Relaxed structures from a DFT study of interstitial H in amorphous In-Ga oxide (In:Ga = 2:1)

They can include metastable forms and reference structures, such as a clean host or a free molecule. Learned potentials proposed many of the starting structures, and made any amorphous part.

A periodic cell (Ga24HIn48O108, charge -1), relaxed in r2SCAN:
181
Lattice="13.109 0 0 0 13.109 0 0 0 13.109" pbc="T T T"
In 10.455 1.127 0.117
O 5.69 6.718 0.071
O 6.32 0.91 0.175
O 1.592 9.817 0.201
In 3.698 10.211 0.168
In 0.281 11.394 0.427
O 8.899 12.669 0.506
In 4.284 0.894 0.585
O 0.949 5.055 0.64
O 8.789 2.188 0.795
O 4.203 3.03 0.768
O 7.068 4.209 0.821
Ga 10.515 9.191 0.876
O 3.479 12.139 0.896
O 1.012 2.084 1.044
O 11.376 7.533 0.963
O 10.855 4.678 1.091
In 7.066 9.706 1.156
In 0.548 7.265 1.443
In 12.755 3.775 1.582
O 11.89 10.283 1.644
In 2.728 4.63 1.67
O 4.844 9.438 1.692
In 9.018 3.992 1.822
O 9.157 10.082 1.832
In 7.472 0.477 1.9
Ga 5.668 3.686 1.9
O 8.744 6.105 1.924
In 4.803 7.295 1.895
O 2.662 6.867 1.972
O 6.467 11.649 2.031
In 10.314 11.899 2.032
O 11.283 0.659 2.19
O 0.928 12.288 2.217
Ga 10.704 6.42 2.393
O 4.592 5.082 2.48
O 6.736 7.943 2.51
Ga 2.732 12.399 2.563
In 0.223 1.113 2.691
O 12.613 5.931 2.709
O 3.643 0.894 2.787
O 6.227 2.227 2.98
O 0.846 8.67 2.956
O 1.586 3.691 3.152
O 10.23 8.121 3.33
O 8.859 0.007 3.425
O 12.032 2.938 3.399
Ga 7.64 6.625 3.379
O 9.079 3.023 3.565
In 5.486 10.761 3.649
O 6.677 5.02 3.728
In 12.565 9.978 3.686
Ga 9.373 9.726 3.794
O 3.374 11.17 3.757
In 2.342 7.598 3.921
In 10.373 1.534 3.972
O 10.358 5.524 4.021
O 10.741 11.027 4.024
O 4.364 7.159 4.302
O 7.68 10.45 4.25
In 12.429 4.806 4.444
In 4.843 1.255 4.481
Ga 4.898 5.358 4.504
O 1.036 1.094 4.555
Ga 2.054 2.789 4.729
In 7.44 3.304 4.658
O 0.595 11.407 4.866
O 3.696 4.043 5.007
O 5.809 12.562 4.966
O 7.842 7.161 5.112
Ga 2.306 10.829 5.234
O 1.31 6.404 5.266
In 10.202 7.265 5.326
In 7.986 12.401 5.281
O 12.141 8.832 5.487
O 2.455 9.006 5.521
O 11.485 0.913 5.617
O 5.292 9.7 5.562
O 9.464 9.239 5.705
O 0.734 3.745 5.807
Ga 0.043 13.022 5.791
O 8.748 1.376 5.879
O 3.275 1.744 5.875
O 6.021 2.411 5.883
In 7.397 9.268 6.041
O 11.677 5.884 6.15
O 5.484 5.736 6.302
O 8.097 4.359 6.373
In 4.555 7.863 6.436
In 0.748 8.168 6.504
In 11.057 10.42 6.517
Ga 1.473 5.208 6.709
O 2.975 11.715 6.688
O 9.565 11.912 6.732
Ga 7.327 6.106 6.782
H 12.358 6.151 6.841
Ga 10.104 0.526 7.019
In 4.325 3.419 7.002
O 7.134 11.223 7.014
In 5.089 11.557 6.975
In 12.338 2.655 7.14
In 10.121 4.48 7.155
O 9.281 6.689 7.209
O 12.31 11.964 7.155
O 0.715 0.997 7.277
O 6.582 7.924 7.417
In 7.534 2.391 7.483
In 2.797 0.555 7.66
O 2.974 4.938 7.697
O 0.442 6.46 7.691
O 0.743 9.742 7.799
O 4.889 0.331 8.027
O 3.21 7.755 8.029
O 10.787 9.203 8.241
O 8.488 0.64 8.392
O 11.157 1.227 8.396
O 5.85 3.199 8.504
O 0.346 3.868 8.567
O 4.549 10.251 8.567
O 8.915 3.42 8.748
Ga 10.213 7.488 8.695
In 2.527 10.193 8.738
O 3.111 2.356 8.783
O 7.118 5.81 8.796
In 8.022 11.731 8.84
In 12.899 12.978 8.946
O 10.703 5.558 8.989
Ga 3.075 6.229 9.035
Ga 7.017 7.761 9.247
O 2.055 12.318 9.308
In 12.533 9.534 9.423
Ga 1.52 2.844 9.528
In 12.78 5.673 9.473
O 7.457 9.732 9.501
Ga 6.028 4.587 9.8
In 5.387 1.141 9.919
In 9.583 1.777 9.904
O 8.815 7.553 9.97
O 11.865 7.617 9.969
O 0.45 1.466 10.133
In 8.952 5.163 10.136
O 12.096 11.435 10.119
O 4.455 5.584 10.186
O 1.654 6.127 10.227
O 6.332 12.286 10.157
O 1.321 9.477 10.343
In 5.522 10.242 10.442
O 5.742 8.022 10.571
O 9.117 11.472 10.783
O 7.682 1.337 10.922
O 5.534 3.018 11.03
Ga 2.663 12.531 11.087
O 10.708 0.67 11.194
O 1.741 3.461 11.341
O 7.213 4.945 11.304
In 8.624 9.389 11.282
O 3.744 11.028 11.34
Ga 10.838 11.928 11.335
O 9.589 3.395 11.383
O 3.774 0.915 11.497
O 12.394 5.194 11.53
Ga 4.621 6.879 11.689
In 3.772 3.585 11.822
Ga 1.725 8.639 11.857
Ga 1.347 5.441 11.964
In 11.433 7.247 11.961
In 7.465 12.56 11.99
O 9.759 5.929 12.052
O 3.502 8.292 12.14
O 10.671 9.349 12.109
In 0.525 1.671 12.183
O 1.198 12.757 12.187
In 7.426 2.877 12.274
Ga 10.922 4.285 12.315
O 6.779 10.532 12.291
O 0.574 7.33 12.447
O 3.241 5.462 12.565
O 11.877 2.683 12.882
In 7.748 6.326 13.028
O 8.285 8.345 13.065
O 11.502 12.195 13.052

A periodic cell (Ga24HIn48O108, charge -1), relaxed in HSE06:
181
Lattice="13.109 0 0 0 13.109 0 0 0 13.109" pbc="T T T"
O 5.662 6.647 0.036
In 10.464 1.112 0.128
In 3.7 10.191 0.113
O 6.357 0.856 0.188
O 1.608 9.838 0.169
In 0.308 11.407 0.412
O 8.928 12.662 0.529
In 4.331 0.853 0.572
O 0.866 5.064 0.688
O 8.802 2.188 0.765
O 4.226 2.961 0.761
O 7.059 4.181 0.828
Ga 10.568 9.199 0.901
O 3.525 12.112 0.859
O 0.947 2.062 1.037
O 11.361 7.516 0.994
O 10.835 4.646 1.093
In 7.047 9.688 1.138
In 0.509 7.19 1.496
In 12.725 3.737 1.593
O 4.86 9.389 1.58
In 2.707 4.643 1.655
O 11.909 10.317 1.651
In 9.004 3.971 1.824
In 4.788 7.268 1.849
O 9.173 10.049 1.83
In 7.483 0.443 1.908
Ga 5.644 3.654 1.892
O 8.72 6.081 1.925
O 2.653 6.863 1.986
In 10.313 11.883 2.047
O 6.488 11.604 2.06
O 11.298 0.629 2.199
O 0.981 12.286 2.19
Ga 10.666 6.406 2.419
O 4.577 5.052 2.479
O 6.709 7.907 2.483
Ga 2.785 12.356 2.525
In 0.245 1.078 2.689
O 3.698 0.834 2.778
O 12.547 5.906 2.778
O 0.826 8.661 2.935
O 6.221 2.221 2.989
O 1.619 3.638 3.113
O 11.999 2.923 3.399
Ga 7.613 6.617 3.382
O 10.203 8.091 3.363
O 8.858 13.104 3.431
O 9.041 2.973 3.548
In 12.603 10.01 3.695
In 5.522 10.782 3.696
O 3.407 11.123 3.72
O 6.648 5.029 3.756
Ga 9.386 9.716 3.803
In 2.371 7.68 3.905
In 10.367 1.517 3.96
O 10.268 5.494 4.038
O 10.748 11.012 4.013
O 4.365 7.186 4.293
O 7.708 10.46 4.28
In 4.849 1.251 4.482
In 12.288 4.749 4.472
Ga 4.87 5.385 4.512
O 0.999 1.135 4.559
Ga 2.034 2.824 4.73
In 7.428 3.323 4.655
O 0.632 11.457 4.834
O 5.833 12.579 4.975
O 3.633 4.128 5.076
O 7.84 7.171 5.11
Ga 2.337 10.873 5.222
O 1.393 6.508 5.282
In 10.135 7.244 5.334
In 7.997 12.409 5.301
O 12.19 8.911 5.488
O 2.461 9.061 5.519
O 11.456 0.904 5.609
O 5.317 9.706 5.578
O 9.473 9.235 5.723
O 3.276 1.772 5.844
O 0.716 3.805 5.794
Ga 0.035 13.046 5.781
O 8.723 1.361 5.892
O 6.005 2.439 5.875
O 11.666 5.94 6.125
In 7.409 9.29 6.06
O 5.479 5.798 6.299
O 8.087 4.364 6.372
In 4.568 7.87 6.438
In 0.764 8.201 6.503
In 11.062 10.421 6.525
Ga 1.521 5.269 6.641
O 3.036 11.807 6.616
Ga 7.316 6.117 6.789
H 12.365 6.18 6.803
O 9.571 11.914 6.775
Ga 10.094 0.544 7.017
In 4.289 3.421 7.016
O 7.136 11.247 7.023
In 5.101 11.589 7.002
O 12.334 11.957 7.131
In 12.336 2.677 7.159
In 10.107 4.492 7.167
O 9.268 6.678 7.223
O 0.708 1.011 7.268
O 6.604 7.948 7.421
In 7.515 2.417 7.478
In 2.8 0.568 7.649
O 2.947 4.946 7.725
O 0.441 6.458 7.668
O 0.793 9.733 7.838
O 4.889 0.358 8.06
O 3.248 7.761 8.054
O 10.839 9.172 8.224
O 8.476 0.668 8.4
O 11.153 1.234 8.387
O 5.835 3.243 8.489
O 0.273 3.836 8.627
O 4.55 10.285 8.571
O 3.059 2.366 8.743
O 8.906 3.435 8.738
Ga 10.228 7.484 8.701
O 7.109 5.832 8.812
In 2.55 10.156 8.817
In 8.06 11.748 8.831
In 12.908 12.964 8.911
O 10.701 5.572 8.992
Ga 3.053 6.236 9.053
Ga 7.054 7.788 9.235
O 2.073 12.303 9.291
In 12.552 9.52 9.425
Ga 1.484 2.821 9.53
In 12.787 5.684 9.463
O 7.501 9.759 9.491
Ga 6.012 4.606 9.809
In 5.428 1.137 9.941
In 9.573 1.799 9.892
O 8.831 7.57 9.966
O 11.872 7.617 9.995
O 0.448 1.414 10.132
In 8.952 5.176 10.137
O 12.096 11.431 10.086
O 6.382 12.299 10.147
O 4.457 5.643 10.217
O 1.642 6.102 10.257
O 1.314 9.441 10.372
In 5.572 10.295 10.417
O 5.791 8.092 10.557
O 9.144 11.47 10.783
O 7.659 1.357 10.925
O 5.511 3.037 11.018
Ga 2.684 12.532 11.065
O 10.652 0.681 11.198
O 1.728 3.403 11.344
O 7.222 4.939 11.301
In 8.625 9.396 11.295
O 3.759 11.01 11.296
Ga 10.86 11.955 11.308
O 9.585 3.412 11.357
O 3.825 0.885 11.48
O 12.386 5.186 11.526
Ga 4.7 6.96 11.623
In 3.754 3.542 11.85
Ga 1.701 8.594 11.887
Ga 1.305 5.397 11.994
In 11.427 7.231 11.981
In 7.513 12.569 11.985
O 9.755 5.926 12.057
O 3.483 8.248 12.112
O 10.648 9.304 12.141
In 0.508 1.652 12.174
O 1.243 12.768 12.188
In 7.44 2.896 12.265
Ga 10.915 4.276 12.315
O 6.812 10.568 12.28
O 0.547 7.315 12.498
O 3.148 5.338 12.646
O 11.861 2.667 12.863
In 7.737 6.31 13.036
O 8.182 8.327 13.02
O 11.547 12.206 13.012
